Relaxed structures: R-3m KLuS2(10-11) on P42/mnm TiO2(100)

2 cells of KLuS2(10-11) on 4 of TiO2(100), with [01-1-1] along [01-2]; the film is strained by −1.2% and −4.7% in the plane and +1.1% along its normal. The learned potential PET-MAD placed the film on the substrate, for up to three pairs of terminations. DFT then relaxed up to 6 Å on each side of the interface, with the rest of the substrate held and the rest of the film rigid, and the same atoms of each slab alone.

The interface (12 K, 12 Lu, 64 O, 24 S and 32 Ti atoms), relaxed in r2SCAN+rVV10:
144
Lattice="5.9148 4.5875 0 -5.9148 4.5875 0 0 0 53.76" pbc="T T F"
O -0.002 1.715 6.643
O -2.959 6.302 6.643
O -0.002 6.302 6.643
O 2.956 6.302 6.643
Ti -1.482 2.211 7.618
Ti 1.475 2.211 7.618
Ti -1.482 6.798 7.618
Ti 1.475 6.798 7.618
O -2.955 3.413 8.4
O 0.003 3.413 8.4
O 2.96 3.413 8.4
O 0.003 8 8.4
O -4.435 5.592 8.986
O -1.478 5.592 8.986
O 1.48 5.592 8.986
O 4.437 5.592 8.986
Ti -2.967 4.555 9.86
Ti -0.01 4.555 9.86
Ti 2.948 4.555 9.86
Ti -0.01 9.142 9.86
O -4.437 3.74 10.755
O -1.479 3.74 10.755
O 1.478 3.74 10.755
O 4.436 3.74 10.755
O 0.001 1.45 11.269
O -2.957 6.037 11.269
O 0 6.037 11.269
O 2.958 6.037 11.269
Ti -1.479 2.294 12.173
Ti 1.479 2.294 12.173
Ti -1.479 6.881 12.173
Ti 1.479 6.881 12.173
O -2.957 3.192 13.071
O 0 3.192 13.071
O 2.957 3.192 13.071
O 0 7.779 13.071
O -4.436 5.485 13.569
O -1.479 5.485 13.569
O 1.479 5.485 13.569
O 4.436 5.485 13.569
Ti 0 0 14.467
Ti -2.957 4.588 14.467
Ti 0 4.588 14.467
Ti 2.957 4.588 14.467
O -4.436 3.689 15.365
O -1.479 3.69 15.365
O 1.479 3.689 15.365
O 4.436 3.689 15.365
O 0 1.396 15.863
O -2.957 5.983 15.863
O 0 5.983 15.863
O 2.957 5.983 15.863
Ti -1.479 2.294 16.761
Ti 1.479 2.294 16.761
Ti -1.479 6.881 16.761
Ti 1.479 6.881 16.761
O -2.957 3.192 17.659
O 0 3.192 17.659
O 2.957 3.192 17.659
O 0 7.779 17.659
O -4.436 5.485 18.157
O -1.479 5.485 18.157
O 1.479 5.485 18.157
O 4.436 5.485 18.157
Ti 0 0 19.055
Ti -2.957 4.588 19.055
Ti 0 4.588 19.055
Ti 2.957 4.588 19.055
O 4.436 3.73 19.947
O -4.433 3.725 19.954
O -1.481 3.724 19.955
O 1.478 3.729 19.953
O 0.001 1.419 20.496
O -2.968 6.028 20.478
O 0.002 6.024 20.475
O 2.963 6.01 20.489
Ti -1.476 2.247 21.387
Ti 1.486 2.268 21.39
Ti -1.49 6.874 21.358
Ti 1.48 6.858 21.355
O -2.944 3.298 22.233
O -0.008 3.306 22.218
O 2.946 3.325 22.239
O 0.002 7.897 22.21
O -1.488 5.704 22.789
O 1.475 5.713 22.835
O -4.432 5.699 22.855
O 4.444 5.696 22.879
Ti 0.005 4.562 23.54
Ti -2.959 4.498 23.615
Ti -0.004 9.05 23.623
Ti 2.954 4.51 23.669
O -4.421 3.933 24.535
O 4.419 3.874 24.539
O 1.429 3.955 24.571
O -1.437 4.077 24.6
K -0.083 2.707 26.496
S 2.907 6.371 27.032
S 0.136 8.961 27.417
Lu 3.68 4.317 28.384
Lu 0.726 6.667 28.38
S 1.11 4.11 29.134
S -1.804 6.409 29.099
K -1.806 3.449 29.709
K 1.248 1.16 29.89
S 4.236 5.094 30.793
S 1.303 7.371 30.802
Lu -1.22 7.192 31.647
Lu 1.729 4.892 31.653
S 2.216 2.459 32.559
S -0.741 4.753 32.559
K -0.646 1.834 33.336
K -3.604 4.128 33.336
S 2.409 5.796 34.115
S -0.548 8.09 34.115
Lu 2.892 3.348 35.035
Lu -0.065 5.642 35.035
S 0.42 3.196 35.957
S -2.538 5.489 35.957
K -2.443 2.57 36.734
K -5.4 4.864 36.734
S 3.571 4.239 37.513
S 0.613 6.533 37.513
Lu 1.096 4.085 38.433
Lu -1.862 6.378 38.433
S 1.581 1.638 39.354
S -1.377 3.932 39.354
K -1.282 1.013 40.132
K -4.239 3.306 40.132
S 1.774 4.975 40.911
S -1.183 7.269 40.911
Lu 2.256 2.539 41.83
Lu -0.708 4.827 41.835
S -0.274 2.313 42.653
S -3.242 4.623 42.654
K 2.737 6.265 43.639
K -0.161 8.535 43.678
S 2.868 3.315 44.39
S -0.127 5.585 44.352
Lu 0.276 3.058 45.064
Lu -2.68 5.315 45.086
S 0.96 0.887 46.247
S -2.039 3.095 46.165
K 4.03 4.815 47.068

The strained slab of R-3m KLuS2(10-11) alone (12 K, 12 Lu and 24 S atoms), relaxed in r2SCAN+rVV10:
48
Lattice="5.9148 4.5875 0 -5.9148 4.5875 0 0 0 34.56" pbc="T T F"
K -0.097 2.554 6.905
S 2.992 6.499 7.781
S 0.064 8.862 7.843
Lu 3.677 4.327 8.967
Lu 0.717 6.653 8.952
S 1.093 4.079 9.621
S -1.822 6.402 9.678
K -1.798 3.445 10.33
K 1.223 1.121 10.37
S 4.224 5.07 11.37
S 1.28 7.346 11.369
Lu 1.705 4.857 12.204
Lu -1.245 7.16 12.202
S 2.191 2.424 13.112
S -0.767 4.717 13.112
K -0.672 1.798 13.89
K -3.63 4.092 13.89
S 2.384 5.761 14.669
S -0.574 8.054 14.669
Lu 2.867 3.313 15.588
Lu -0.091 5.606 15.588
S 0.394 3.16 16.51
S -2.563 5.454 16.51
K -2.469 2.534 17.287
K -5.426 4.828 17.287
S 3.545 4.203 18.067
S 0.587 6.497 18.067
Lu 1.07 4.049 18.986
Lu -1.887 6.343 18.986
S 1.555 1.602 19.908
S -1.402 3.896 19.908
K 4.607 5.564 20.685
K 1.65 7.858 20.685
S 1.749 4.939 21.464
S -1.209 7.233 21.464
Lu 2.231 2.503 22.383
Lu -0.733 4.791 22.388
S -0.299 2.277 23.206
S -3.267 4.587 23.208
K 2.711 6.229 24.193
K -0.186 8.499 24.231
S 2.842 3.279 24.944
S -0.153 5.55 24.905
Lu 0.25 3.023 25.618
Lu -2.706 5.28 25.639
S -2.064 3.059 26.718
S 0.934 0.851 26.801
K 4.004 4.779 27.621
